Relaxed structures from a DFT study of the fcc Rh(111) / 7.1 C atoms per nm² / fcc Rh(111) junction

They can include metastable forms and reference structures, such as a clean host or a free molecule. Learned potentials proposed many of the starting structures, and made any amorphous part.

The stack (C4Rh90), relaxed in r2SCAN under constraints:
94
Lattice="8.0623 0 0 -4.0312 6.9822 0 0 0 34" pbc="T T F"
Rh 0 1.552 6.5
Rh 2.687 1.552 6.5
Rh 5.375 1.552 6.5
Rh -1.344 3.879 6.5
Rh 1.344 3.879 6.5
Rh 4.031 3.879 6.5
Rh -2.687 6.206 6.5
Rh 0 6.206 6.5
Rh 2.687 6.206 6.5
Rh 1.344 0.776 8.694
Rh 4.031 0.776 8.694
Rh 6.719 0.776 8.694
Rh 0 3.103 8.694
Rh 2.687 3.103 8.694
Rh 5.375 3.103 8.694
Rh -1.344 5.431 8.694
Rh 1.344 5.431 8.694
Rh 4.031 5.431 8.694
Rh 5.375 4.652 10.845
Rh -1.339 6.979 10.845
Rh 1.344 6.981 10.827
Rh -0.003 0.006 10.864
Rh 1.342 2.325 10.88
Rh 4.027 2.314 10.861
Rh 6.72 2.321 10.851
Rh 0.006 4.652 10.867
Rh 2.68 4.655 10.86
Rh 5.379 1.599 13.047
Rh -0.026 6.192 13.04
Rh 2.73 6.191 13.036
Rh 0.013 1.566 13.122
Rh 2.665 1.551 13.087
Rh -1.281 3.843 13.07
Rh 3.961 3.834 13.052
Rh 1.333 3.851 13.119
Rh -2.684 6.276 13.057
C 5.357 4.632 14.234
C 5.407 0.018 14.255
Rh 1.315 0.851 15.418
Rh 2.678 3.112 15.377
Rh 4.038 0.883 15.464
Rh 6.767 0.852 15.509
Rh 0.008 3.088 15.46
Rh -1.297 5.398 15.476
Rh 1.313 5.397 15.451
Rh 4.04 5.513 15.465
Rh 5.403 3.11 15.55
C 2.674 0.016 16.674
C 2.721 4.635 16.693
Rh 0.003 1.568 17.807
Rh 5.412 1.552 17.844
Rh -1.316 3.853 17.809
Rh 2.7 1.601 17.882
Rh 1.296 3.846 17.858
Rh 4.116 3.836 17.876
Rh -2.715 6.194 17.892
Rh 0.044 6.196 17.89
Rh 2.699 6.278 17.874
Rh -1.325 2.329 20.033
Rh 0.018 0.011 20.054
Rh 2.703 0.003 20.096
Rh 5.386 0.002 20.078
Rh 1.357 2.325 20.066
Rh 4.051 2.319 20.057
Rh -2.662 4.658 20.056
Rh 0.009 4.656 20.05
Rh 2.703 4.656 20.075
Rh 1.355 0.779 22.264
Rh 4.05 0.781 22.266
Rh 6.737 0.779 22.259
Rh 0.015 3.106 22.257
Rh 2.703 3.104 22.26
Rh 5.393 3.104 22.256
Rh -1.328 5.427 22.261
Rh 1.361 5.434 22.263
Rh 4.048 5.432 22.261
Rh 0.016 1.555 24.431
Rh 2.704 1.555 24.431
Rh 5.391 1.555 24.431
Rh -1.327 3.882 24.431
Rh 1.36 3.882 24.431
Rh 4.047 3.882 24.431
Rh -2.671 6.21 24.431
Rh 0.016 6.21 24.431
Rh 2.704 6.21 24.431
Rh 0.016 0.003 26.626
Rh 2.704 0.003 26.626
Rh 5.391 0.003 26.626
Rh -1.327 2.331 26.626
Rh 1.36 2.331 26.626
Rh 4.047 2.331 26.626
Rh -2.671 4.658 26.626
Rh 0.016 4.658 26.626
Rh 2.704 4.658 26.626

The stack (C4Rh90), relaxed in r2SCAN under constraints:
94
Lattice="8.0623 0 0 -4.0312 6.9822 0 0 0 34" pbc="T T F"
Rh 0 1.552 6.5
Rh 2.687 1.552 6.5
Rh 5.375 1.552 6.5
Rh -1.344 3.879 6.5
Rh 1.344 3.879 6.5
Rh 4.031 3.879 6.5
Rh -2.687 6.206 6.5
Rh 0 6.206 6.5
Rh 2.687 6.206 6.5
Rh 1.344 0.776 8.694
Rh 4.031 0.776 8.694
Rh 6.719 0.776 8.694
Rh 0 3.103 8.694
Rh 2.687 3.103 8.694
Rh 5.375 3.103 8.694
Rh -1.344 5.431 8.694
Rh 1.344 5.431 8.694
Rh 4.031 5.431 8.694
Rh -1.342 2.332 10.845
Rh 1.344 2.326 10.836
Rh 2.691 4.65 10.845
Rh -1.349 6.98 10.843
Rh 4.035 2.332 10.87
Rh -2.687 4.654 10.863
Rh -0.007 4.654 10.87
Rh 1.344 6.981 10.889
Rh 4.033 6.975 10.87
Rh -0.063 1.515 13.032
Rh 2.751 1.515 13.032
Rh 1.343 3.951 13.033
Rh 5.382 1.564 13.086
Rh -1.371 3.888 13.061
Rh 4.052 3.896 13.06
Rh -2.682 6.18 13.06
Rh -0.014 6.206 13.085
Rh 2.695 6.195 13.086
C 1.345 2.326 14.206
Rh 5.373 3.102 15.337
Rh -1.346 5.422 15.34
Rh 4.037 5.425 15.338
Rh 1.289 0.717 15.415
Rh 6.689 0.744 15.375
Rh 4.07 0.757 15.371
Rh 2.762 3.078 15.42
Rh -0.021 3.173 15.416
Rh 1.335 5.464 15.371
C 2.714 0.003 16.649
C 2.672 4.678 16.648
C 6.707 2.301 16.65
Rh 0.035 1.532 17.879
Rh 5.331 1.537 17.866
Rh 2.689 1.595 17.877
Rh -1.35 3.916 17.858
Rh 1.306 3.864 17.878
Rh 4.064 3.87 17.861
Rh -2.715 6.187 17.861
Rh 0.037 6.181 17.865
Rh 2.693 6.256 17.863
Rh 0.001 0.002 20.076
Rh 2.687 0.004 20.097
Rh 5.374 0.005 20.075
Rh -1.346 2.334 20.097
Rh 1.343 2.333 20.081
Rh 4.034 2.336 20.076
Rh -2.688 4.66 20.08
Rh -0.004 4.661 20.076
Rh 2.688 4.661 20.097
Rh 1.343 0.781 22.279
Rh 4.032 0.781 22.278
Rh 6.718 0.778 22.278
Rh 0.001 3.108 22.279
Rh 2.686 3.106 22.279
Rh 5.373 3.107 22.279
Rh -1.343 5.433 22.279
Rh 1.342 5.436 22.277
Rh 4.032 5.437 22.279
Rh 0 1.557 24.448
Rh 2.687 1.557 24.448
Rh 5.375 1.557 24.448
Rh -1.344 3.885 24.448
Rh 1.343 3.885 24.448
Rh 4.031 3.885 24.448
Rh -2.688 6.212 24.448
Rh 0 6.212 24.448
Rh 2.687 6.212 24.448
Rh 0 0.006 26.643
Rh 2.687 0.006 26.643
Rh 5.375 0.006 26.643
Rh -1.344 2.333 26.643
Rh 1.343 2.333 26.643
Rh 4.031 2.333 26.643
Rh -2.688 4.66 26.643
Rh 0 4.66 26.643
Rh 2.687 4.66 26.643

The stack (C4Rh90), relaxed in r2SCAN under constraints:
94
Lattice="8.0623 0 0 -4.0312 6.9822 0 0 0 34" pbc="T T F"
Rh 0 1.552 6.5
Rh 2.687 1.552 6.5
Rh 5.375 1.552 6.5
Rh -1.344 3.879 6.5
Rh 1.344 3.879 6.5
Rh 4.031 3.879 6.5
Rh -2.687 6.206 6.5
Rh 0 6.206 6.5
Rh 2.687 6.206 6.5
Rh 1.344 0.776 8.694
Rh 4.031 0.776 8.694
Rh 6.719 0.776 8.694
Rh 0 3.103 8.694
Rh 2.687 3.103 8.694
Rh 5.375 3.103 8.694
Rh -1.344 5.431 8.694
Rh 1.344 5.431 8.694
Rh 4.031 5.431 8.694
Rh 6.719 2.326 10.827
Rh 1.344 2.332 10.863
Rh 4.031 2.332 10.863
Rh 2.687 4.65 10.86
Rh 0.009 4.653 10.858
Rh 5.366 4.653 10.858
Rh -1.344 6.979 10.879
Rh 1.348 6.975 10.86
Rh 4.027 6.975 10.86
Rh 0.066 1.512 13.028
Rh 5.309 1.512 13.028
Rh -1.344 3.973 13.017
Rh 2.687 1.559 13.083
Rh 1.371 3.891 13.085
Rh 4.004 3.891 13.085
Rh -2.7 6.208 13.106
Rh 0.012 6.208 13.106
Rh 2.687 6.174 13.061
C -1.344 2.363 14.126
Rh 1.327 0.734 15.348
Rh 4.047 0.734 15.348
Rh 2.687 3.122 15.33
Rh 1.314 5.401 15.341
Rh 4.06 5.401 15.341
Rh 6.718 0.74 15.398
Rh 0.043 3.105 15.409
Rh 5.331 3.105 15.409
Rh -1.344 5.471 15.37
C 2.687 1.539 16.579
C 2.687 6.076 16.642
C -1.344 3.923 16.661
Rh 1.307 2.307 17.825
Rh 4.067 2.307 17.825
Rh 6.718 2.271 17.848
Rh -1.344 6.923 17.822
Rh -4.005 6.97 17.823
Rh 1.316 6.97 17.823
Rh 2.687 4.551 17.852
Rh 0.044 4.657 17.858
Rh 5.33 4.657 17.858
Rh -0.001 1.518 20.046
Rh 5.375 1.518 20.046
Rh -2.689 6.182 20.048
Rh 0 6.182 20.048
Rh 2.687 1.521 20.065
Rh -1.344 3.849 20.078
Rh 1.34 3.841 20.06
Rh 4.034 3.841 20.06
Rh 2.687 6.171 20.068
Rh 1.343 0.744 22.25
Rh 4.032 0.744 22.25
Rh 6.718 0.744 22.25
Rh -0.001 3.07 22.254
Rh 2.687 3.072 22.255
Rh 5.375 3.07 22.254
Rh -1.344 5.403 22.253
Rh 1.342 5.398 22.251
Rh 4.032 5.398 22.251
Rh 1.343 2.294 24.422
Rh 4.031 2.294 24.422
Rh 6.718 2.294 24.422
Rh 0 4.621 24.422
Rh 2.687 4.621 24.422
Rh 5.375 4.621 24.422
Rh -1.344 6.949 24.422
Rh 1.343 6.949 24.422
Rh 4.031 6.949 24.422
Rh 0 1.518 26.616
Rh 2.687 1.518 26.616
Rh 5.375 1.518 26.616
Rh -1.344 3.846 26.616
Rh 1.343 3.846 26.616
Rh 4.031 3.846 26.616
Rh -2.688 6.173 26.616
Rh 0 6.173 26.616
Rh 2.687 6.173 26.616

The stack (C4Rh90), relaxed in r2SCAN under constraints:
94
Lattice="8.0623 0 0 -4.0312 6.9822 0 0 0 34" pbc="T T F"
Rh 0 1.552 6.5
Rh 2.687 1.552 6.5
Rh 5.375 1.552 6.5
Rh -1.344 3.879 6.5
Rh 1.344 3.879 6.5
Rh 4.031 3.879 6.5
Rh -2.687 6.206 6.5
Rh 0 6.206 6.5
Rh 2.687 6.206 6.5
Rh 1.344 0.776 8.694
Rh 4.031 0.776 8.694
Rh 6.719 0.776 8.694
Rh 0 3.103 8.694
Rh 2.687 3.103 8.694
Rh 5.375 3.103 8.694
Rh -1.344 5.431 8.694
Rh 1.344 5.431 8.694
Rh 4.031 5.431 8.694
Rh -1.34 2.326 10.827
Rh 0.002 4.649 10.828
Rh 1.339 2.329 10.854
Rh 4.027 2.339 10.865
Rh 2.691 4.662 10.863
Rh 5.37 4.655 10.867
Rh -1.357 6.978 10.865
Rh 1.357 6.971 10.856
Rh 4.026 6.973 10.863
Rh 5.315 1.516 13.034
Rh -1.363 3.889 13.044
Rh 0.001 6.275 13.037
Rh 0.067 1.49 13.054
Rh 2.69 1.55 13.109
Rh 1.43 3.85 13.056
Rh 4.024 3.902 13.119
Rh -2.713 6.2 13.117
Rh 2.722 6.185 13.133
C 6.702 2.188 14.237
C 0.111 4.738 14.238
Rh 1.332 0.718 15.382
Rh 4.087 0.741 15.389
Rh 2.73 3.138 15.384
Rh 4.041 5.422 15.421
Rh 6.745 0.688 15.53
Rh 0.047 3.073 15.483
Rh 5.345 3.093 15.452
Rh 1.432 5.448 15.531
Rh -1.352 5.457 15.453
C 2.701 1.539 16.592
C -1.372 3.891 16.754
Rh 1.331 2.327 17.841
Rh 4.071 2.328 17.844
Rh 2.7 4.652 17.767
Rh -1.331 6.939 17.843
Rh 1.363 6.964 17.785
Rh 4.032 6.961 17.767
Rh 6.727 2.24 17.87
Rh 0.075 4.682 17.872
Rh 5.295 4.693 17.866
Rh 0.019 1.531 20.031
Rh 5.377 1.531 20.036
Rh 1.365 3.861 20.032
Rh 4.031 3.859 20.036
Rh -2.678 6.204 20.037
Rh 0.013 6.203 20.037
Rh 2.7 6.191 20.001
Rh 2.698 1.538 20.065
Rh -1.334 3.866 20.068
Rh 1.352 0.76 22.239
Rh 4.046 0.761 22.239
Rh 6.731 0.76 22.229
Rh 0.014 3.088 22.237
Rh 2.7 3.095 22.239
Rh 5.387 3.089 22.24
Rh -1.332 5.419 22.239
Rh 1.358 5.419 22.229
Rh 4.04 5.419 22.229
Rh -1.332 2.313 24.406
Rh 1.355 2.313 24.406
Rh 4.043 2.313 24.406
Rh -2.676 4.64 24.406
Rh 0.012 4.64 24.406
Rh 2.699 4.64 24.406
Rh -4.019 6.968 24.406
Rh -1.332 6.968 24.406
Rh 1.355 6.968 24.406
Rh 0.012 1.537 26.6
Rh 2.699 1.537 26.6
Rh 5.387 1.537 26.6
Rh -1.332 3.864 26.6
Rh 1.355 3.864 26.6
Rh 4.043 3.864 26.6
Rh -2.676 6.192 26.6
Rh 0.012 6.192 26.6
Rh 2.699 6.192 26.6

The stack (C4Rh90), relaxed in r2SCAN under constraints:
94
Lattice="8.0623 0 0 -4.0312 6.9822 0 0 0 34" pbc="T T F"
Rh 0 1.552 6.5
Rh 2.687 1.552 6.5
Rh 5.375 1.552 6.5
Rh -1.344 3.879 6.5
Rh 1.344 3.879 6.5
Rh 4.031 3.879 6.5
Rh -2.687 6.206 6.5
Rh 0 6.206 6.5
Rh 2.687 6.206 6.5
Rh 1.344 0.776 8.694
Rh 4.031 0.776 8.694
Rh 6.719 0.776 8.694
Rh 0 3.103 8.694
Rh 2.687 3.103 8.694
Rh 5.375 3.103 8.694
Rh -1.344 5.431 8.694
Rh 1.344 5.431 8.694
Rh 4.031 5.431 8.694
Rh -1.342 2.326 10.862
Rh 1.343 2.328 10.864
Rh 4.03 2.328 10.862
Rh -2.688 4.655 10.864
Rh 0.001 4.654 10.864
Rh 2.687 4.652 10.864
Rh -4.03 6.981 10.864
Rh -1.344 6.98 10.863
Rh 1.343 6.979 10.862
Rh 2.689 1.555 13.044
Rh 5.375 1.551 13.037
Rh -1.341 3.876 13.043
Rh 2.684 6.206 13.043
Rh -0.001 1.56 13.064
Rh 1.344 3.878 13.077
Rh 4.023 3.873 13.063
Rh -2.687 6.206 13.055
Rh 0.008 6.202 13.063
Rh 4.014 0.747 15.287
Rh 1.304 0.753 15.28
Rh 6.75 0.772 15.289
Rh 0.037 3.099 15.311
Rh 2.67 3.133 15.313
Rh 5.361 3.128 15.289
Rh 1.325 5.397 15.311
Rh 4.069 5.405 15.28
Rh -1.342 5.472 15.282
C 2.578 1.548 16.556
C 5.374 1.548 16.556
C -1.289 3.97 16.556
C 2.742 6.108 16.556
Rh -1.313 2.324 17.823
Rh 1.304 2.343 17.832
Rh 4.014 2.349 17.825
Rh 2.689 4.606 17.83
Rh 0.037 4.674 17.832
Rh 5.355 4.681 17.801
Rh -1.361 6.945 17.799
Rh -3.995 6.979 17.801
Rh 1.329 6.95 17.823
Rh -0.001 1.537 20.049
Rh 4.039 3.876 20.049
Rh -2.688 6.2 20.035
Rh -0.008 6.206 20.049
Rh 2.688 1.542 20.068
Rh 5.375 1.545 20.076
Rh -1.348 3.872 20.069
Rh 1.343 3.872 20.058
Rh 2.69 6.203 20.069
Rh 1.343 0.768 22.248
Rh 0 3.097 22.249
Rh 2.686 3.098 22.249
Rh -1.344 5.426 22.248
Rh 1.343 5.424 22.248
Rh 4.032 5.424 22.248
Rh 4.03 0.768 22.25
Rh 6.72 0.77 22.251
Rh 5.373 3.099 22.25
Rh 1.343 2.32 24.418
Rh 4.031 2.32 24.418
Rh 6.718 2.32 24.418
Rh 0 4.648 24.418
Rh 2.687 4.648 24.418
Rh 5.374 4.648 24.418
Rh -1.344 6.975 24.418
Rh 1.343 6.975 24.418
Rh 4.031 6.975 24.418
Rh 0 1.545 26.612
Rh 2.687 1.545 26.612
Rh 5.374 1.545 26.612
Rh -1.344 3.872 26.612
Rh 1.343 3.872 26.612
Rh 4.031 3.872 26.612
Rh -2.688 6.199 26.612
Rh 0 6.199 26.612
Rh 2.687 6.199 26.612

The stack (C4Rh90), relaxed in r2SCAN under constraints:
94
Lattice="8.0623 0 0 -4.0312 6.9822 0 0 0 34" pbc="T T F"
Rh 0 1.552 6.5
Rh 2.687 1.552 6.5
Rh 5.375 1.552 6.5
Rh -1.344 3.879 6.5
Rh 1.344 3.879 6.5
Rh 4.031 3.879 6.5
Rh -2.687 6.206 6.5
Rh 0 6.206 6.5
Rh 2.687 6.206 6.5
Rh 1.344 0.776 8.694
Rh 4.031 0.776 8.694
Rh 6.719 0.776 8.694
Rh 0 3.103 8.694
Rh 2.687 3.103 8.694
Rh 5.375 3.103 8.694
Rh -1.344 5.431 8.694
Rh 1.344 5.431 8.694
Rh 4.031 5.431 8.694
Rh 6.72 2.323 10.849
Rh -2.688 4.658 10.849
Rh 0.002 4.656 10.842
Rh -4.031 6.981 10.827
Rh 2.683 0.005 10.862
Rh 5.383 0.009 10.864
Rh 1.348 2.319 10.861
Rh 4.037 2.33 10.882
Rh 2.699 4.656 10.863
Rh -0.01 1.579 13.041
Rh -2.667 6.184 13.039
Rh 2.633 6.174 13.048
Rh 2.713 1.566 13.096
Rh 5.366 1.579 13.126
Rh -1.401 3.846 13.051
Rh 1.412 3.836 13.054
Rh 4.051 3.859 13.127
Rh -0.003 6.286 13.056
C 0.027 4.669 14.229
C 3.975 6.949 14.257
Rh 1.344 0.772 15.433
Rh 4.054 0.774 15.406
Rh 2.702 3.115 15.405
Rh 6.611 0.746 15.505
Rh -0.115 3.061 15.456
Rh 5.299 3.054 15.5
Rh -1.434 5.343 15.459
Rh 3.956 5.345 15.502
Rh 1.33 5.417 15.541
C 1.303 2.421 16.675
C -1.282 6.895 16.675
Rh 5.405 1.589 17.816
Rh -1.366 3.867 17.839
Rh 4.078 3.888 17.816
Rh 2.72 6.225 17.822
Rh -0.052 1.54 17.878
Rh 2.742 1.582 17.876
Rh 1.375 3.962 17.889
Rh -2.724 6.17 17.878
Rh 0.089 6.192 17.89
Rh 5.409 0.029 20.047
Rh 2.728 4.672 20.047
Rh 0.033 0.021 20.08
Rh 2.711 0.018 20.089
Rh -1.322 2.347 20.051
Rh 1.369 2.339 20.089
Rh 4.058 2.344 20.062
Rh -2.661 4.667 20.051
Rh 0.012 4.663 20.057
Rh 1.364 0.787 22.269
Rh 4.059 0.791 22.26
Rh 6.739 0.788 22.26
Rh 0.023 3.119 22.259
Rh 2.714 3.12 22.26
Rh 5.399 3.117 22.26
Rh -1.318 5.441 22.259
Rh 1.368 5.444 22.258
Rh 4.051 5.442 22.259
Rh 0.023 1.566 24.431
Rh 2.711 1.566 24.431
Rh 5.398 1.566 24.431
Rh -1.321 3.894 24.431
Rh 1.367 3.894 24.431
Rh 4.054 3.894 24.431
Rh -2.664 6.221 24.431
Rh 0.023 6.221 24.431
Rh 2.711 6.221 24.431
Rh 0.023 0.015 26.625
Rh 2.711 0.015 26.625
Rh 5.398 0.015 26.625
Rh -1.321 2.342 26.625
Rh 1.367 2.342 26.625
Rh 4.054 2.342 26.625
Rh -2.664 4.669 26.625
Rh 0.023 4.669 26.625
Rh 2.711 4.669 26.625

The stack (C4Rh90), relaxed in r2SCAN under constraints:
94
Lattice="8.0623 0 0 -4.0312 6.9822 0 0 0 34" pbc="T T F"
Rh 0 1.552 6.5
Rh 2.687 1.552 6.5
Rh 5.375 1.552 6.5
Rh -1.344 3.879 6.5
Rh 1.344 3.879 6.5
Rh 4.031 3.879 6.5
Rh -2.687 6.206 6.5
Rh 0 6.206 6.5
Rh 2.687 6.206 6.5
Rh 1.344 0.776 8.694
Rh 4.031 0.776 8.694
Rh 6.719 0.776 8.694
Rh 0 3.103 8.694
Rh 2.687 3.103 8.694
Rh 5.375 3.103 8.694
Rh -1.344 5.431 8.694
Rh 1.344 5.431 8.694
Rh 4.031 5.431 8.694
Rh -1.34 2.328 10.818
Rh 0.002 4.648 10.832
Rh -1.348 6.977 10.85
Rh 1.343 2.325 10.861
Rh 4.027 2.337 10.874
Rh 2.688 4.66 10.864
Rh 5.366 4.66 10.866
Rh 1.356 6.974 10.865
Rh 4.028 6.979 10.864
Rh 5.324 1.522 13.043
Rh -1.38 3.889 13.038
Rh 0.004 6.263 13.047
Rh 0.049 1.507 13.061
Rh 2.69 1.537 13.108
Rh 1.425 3.843 13.056
Rh 4.021 3.898 13.111
Rh -2.709 6.216 13.078
Rh 2.723 6.195 13.096
C 0.061 4.678 14.245
C 6.688 2.244 14.272
Rh 1.354 0.766 15.403
Rh 4.077 0.801 15.419
Rh 2.734 3.054 15.401
Rh 4.063 5.419 15.38
Rh 6.764 0.736 15.547
Rh 0.06 3.055 15.529
Rh 5.357 3.083 15.522
Rh -1.388 5.384 15.455
Rh 1.39 5.482 15.473
C 2.735 0.002 16.662
C 2.74 4.599 16.69
Rh 0.014 1.523 17.836
Rh 5.431 1.527 17.819
Rh -1.312 3.831 17.836
Rh 2.719 1.576 17.873
Rh 1.318 3.817 17.882
Rh 4.13 3.821 17.882
Rh -2.688 6.167 17.87
Rh 0.069 6.166 17.887
Rh 2.727 6.227 17.887
Rh -1.309 2.298 20.041
Rh 1.376 2.29 20.057
Rh 4.069 2.291 20.056
Rh -2.645 4.632 20.056
Rh 0.028 4.63 20.06
Rh 2.723 4.624 20.101
Rh -3.99 6.956 20.073
Rh -1.31 6.955 20.091
Rh 1.377 6.96 20.06
Rh 4.07 0.749 22.263
Rh 6.752 0.748 22.261
Rh 1.377 0.751 22.266
Rh 0.033 3.073 22.259
Rh 2.723 3.073 22.267
Rh 5.412 3.073 22.258
Rh -1.308 5.397 22.264
Rh 1.378 5.401 22.268
Rh 4.068 5.402 22.267
Rh 0.036 1.524 24.435
Rh 2.723 1.524 24.435
Rh 5.41 1.524 24.435
Rh -1.308 3.851 24.435
Rh 1.379 3.851 24.435
Rh 4.067 3.851 24.435
Rh -2.652 6.179 24.435
Rh 0.036 6.179 24.435
Rh 2.723 6.179 24.435
Rh -1.308 2.3 26.629
Rh 1.379 2.3 26.629
Rh 4.067 2.3 26.629
Rh -2.652 4.627 26.629
Rh 0.036 4.627 26.629
Rh 2.723 4.627 26.629
Rh -3.996 6.955 26.629
Rh -1.308 6.955 26.629
Rh 1.379 6.955 26.629

The stack (C4Rh90), relaxed in r2SCAN under constraints:
94
Lattice="8.0623 0 0 -4.0312 6.9822 0 0 0 34" pbc="T T F"
Rh 0 1.552 6.5
Rh 2.687 1.552 6.5
Rh 5.375 1.552 6.5
Rh -1.344 3.879 6.5
Rh 1.344 3.879 6.5
Rh 4.031 3.879 6.5
Rh -2.687 6.206 6.5
Rh 0 6.206 6.5
Rh 2.687 6.206 6.5
Rh 1.344 0.776 8.694
Rh 4.031 0.776 8.694
Rh 6.719 0.776 8.694
Rh 0 3.103 8.694
Rh 2.687 3.103 8.694
Rh 5.375 3.103 8.694
Rh -1.344 5.431 8.694
Rh 1.344 5.431 8.694
Rh 4.031 5.431 8.694
Rh -1.339 2.324 10.834
Rh 0.006 4.651 10.828
Rh 2.686 4.656 10.828
Rh 1.35 6.971 10.85
Rh 2.676 0 10.872
Rh 1.344 2.322 10.859
Rh 4.02 2.326 10.862
Rh -2.691 4.666 10.863
Rh 4.033 6.974 10.863
Rh 0.072 1.495 13.085
Rh 5.311 1.515 13.068
Rh 1.383 3.846 13.065
Rh -1.364 3.891 13.052
Rh 4.078 3.861 13.058
Rh -2.69 6.231 13.145
Rh 2.712 6.239 13.088
Rh -0.011 6.289 13.065
Rh 2.687 1.529 13.192
C 6.7 2.203 14.26
C 2.813 4.658 14.338
C 0.025 4.753 14.259
Rh 1.377 0.798 15.483
Rh 4.025 0.822 15.522
Rh 0.041 3.099 15.523
Rh 5.341 3.108 15.494
Rh -1.356 5.533 15.497
Rh 6.73 0.751 15.581
Rh 2.714 3.067 15.558
Rh 1.376 5.507 15.564
Rh 4.089 5.517 15.563
C -1.392 3.939 16.776
Rh 0.015 0.063 17.801
Rh 2.687 0.08 17.797
Rh 5.353 0.059 17.8
Rh 1.368 2.359 17.813
Rh 4.007 2.359 17.812
Rh 2.68 4.684 17.825
Rh 6.712 2.301 17.894
Rh 0.055 4.738 17.887
Rh 5.288 4.749 17.896
Rh 0.007 1.599 20.03
Rh 2.682 1.597 20.023
Rh 5.36 1.598 20.034
Rh 1.34 3.917 20.033
Rh 4.021 3.914 20.037
Rh -2.684 6.265 20.034
Rh -0.01 6.261 20.028
Rh 2.684 6.255 20.009
Rh -1.349 3.928 20.076
Rh 1.34 0.823 22.233
Rh 4.029 0.823 22.233
Rh 6.716 0.82 22.232
Rh 0.001 3.148 22.24
Rh 5.369 3.147 22.238
Rh 2.684 3.152 22.234
Rh -1.347 5.483 22.238
Rh 1.344 5.48 22.23
Rh 4.025 5.48 22.233
Rh -0.003 0.046 24.405
Rh 2.684 0.046 24.405
Rh 5.372 0.046 24.405
Rh -1.347 2.374 24.405
Rh 1.34 2.374 24.405
Rh 4.028 2.374 24.405
Rh -2.691 4.701 24.405
Rh -0.003 4.701 24.405
Rh 2.684 4.701 24.405
Rh -0.003 1.598 26.6
Rh 2.684 1.598 26.6
Rh 5.372 1.598 26.6
Rh -1.347 3.925 26.6
Rh 1.34 3.925 26.6
Rh 4.028 3.925 26.6
Rh -2.691 6.253 26.6
Rh -0.003 6.253 26.6
Rh 2.684 6.253 26.6

The stack (C4Rh90), relaxed in r2SCAN under constraints:
94
Lattice="8.0623 0 0 -4.0312 6.9822 0 0 0 34" pbc="T T F"
Rh 0 1.552 6.5
Rh 2.687 1.552 6.5
Rh 5.375 1.552 6.5
Rh -1.344 3.879 6.5
Rh 1.344 3.879 6.5
Rh 4.031 3.879 6.5
Rh -2.687 6.206 6.5
Rh 0 6.206 6.5
Rh 2.687 6.206 6.5
Rh 1.344 0.776 8.694
Rh 4.031 0.776 8.694
Rh 6.719 0.776 8.694
Rh 0 3.103 8.694
Rh 2.687 3.103 8.694
Rh 5.375 3.103 8.694
Rh -1.344 5.431 8.694
Rh 1.344 5.431 8.694
Rh 4.031 5.431 8.694
Rh 4.04 2.331 10.844
Rh 6.71 2.331 10.844
Rh 5.375 4.634 10.836
Rh -1.339 6.978 10.848
Rh 4.027 6.978 10.848
Rh 5.375 0.002 10.869
Rh 1.344 2.329 10.85
Rh -0.005 4.656 10.871
Rh 2.693 4.656 10.871
Rh -2.687 6.132 13.046
Rh 5.375 1.546 13.079
Rh -0.055 1.596 13.058
Rh 2.743 1.596 13.058
Rh -1.337 3.879 13.093
Rh 1.344 3.915 13.076
Rh 4.024 3.879 13.093
Rh 0.024 6.196 13.096
Rh 2.664 6.196 13.096
C 1.344 0.738 14.194
Rh -1.33 2.376 15.37
Rh 1.343 2.363 15.445
Rh 4.017 2.376 15.37
Rh 5.375 4.621 15.391
Rh -0.033 4.685 15.364
Rh 2.72 4.685 15.364
Rh 1.343 6.967 15.352
Rh -1.296 6.981 15.454
Rh 3.983 6.981 15.453
C 5.374 1.567 16.591
C 1.343 4.03 16.657
C -2.688 6.154 16.69
Rh 3.994 0.804 17.849
Rh 6.754 0.804 17.85
Rh -0.026 3.122 17.844
Rh 2.712 3.122 17.844
Rh 5.374 3.167 17.842
Rh 1.343 0.836 17.877
Rh -1.298 5.431 17.887
Rh 3.984 5.431 17.887
Rh 1.343 5.544 17.877
Rh 0 1.592 20.071
Rh 2.686 1.592 20.071
Rh 5.374 1.588 20.088
Rh -1.344 3.909 20.071
Rh 1.343 3.921 20.09
Rh 4.03 3.909 20.071
Rh -2.688 6.241 20.104
Rh -0.005 6.251 20.085
Rh 2.691 6.251 20.085
Rh 0 0.039 22.278
Rh 2.686 0.039 22.278
Rh 5.374 0.037 22.278
Rh -1.343 2.365 22.274
Rh 1.343 2.366 22.274
Rh 4.03 2.365 22.274
Rh -2.688 4.688 22.276
Rh -0.002 4.693 22.274
Rh 2.688 4.693 22.274
Rh 1.343 0.815 24.446
Rh 4.031 0.815 24.446
Rh 6.718 0.815 24.446
Rh -0.001 3.142 24.446
Rh 2.687 3.142 24.446
Rh 5.374 3.142 24.446
Rh -1.344 5.469 24.446
Rh 1.343 5.469 24.446
Rh 4.031 5.469 24.446
Rh -0.001 1.59 26.64
Rh 2.687 1.59 26.64
Rh 5.374 1.59 26.64
Rh -1.344 3.918 26.64
Rh 1.343 3.918 26.64
Rh 4.031 3.918 26.64
Rh -2.688 6.245 26.64
Rh -0.001 6.245 26.64
Rh 2.687 6.245 26.64
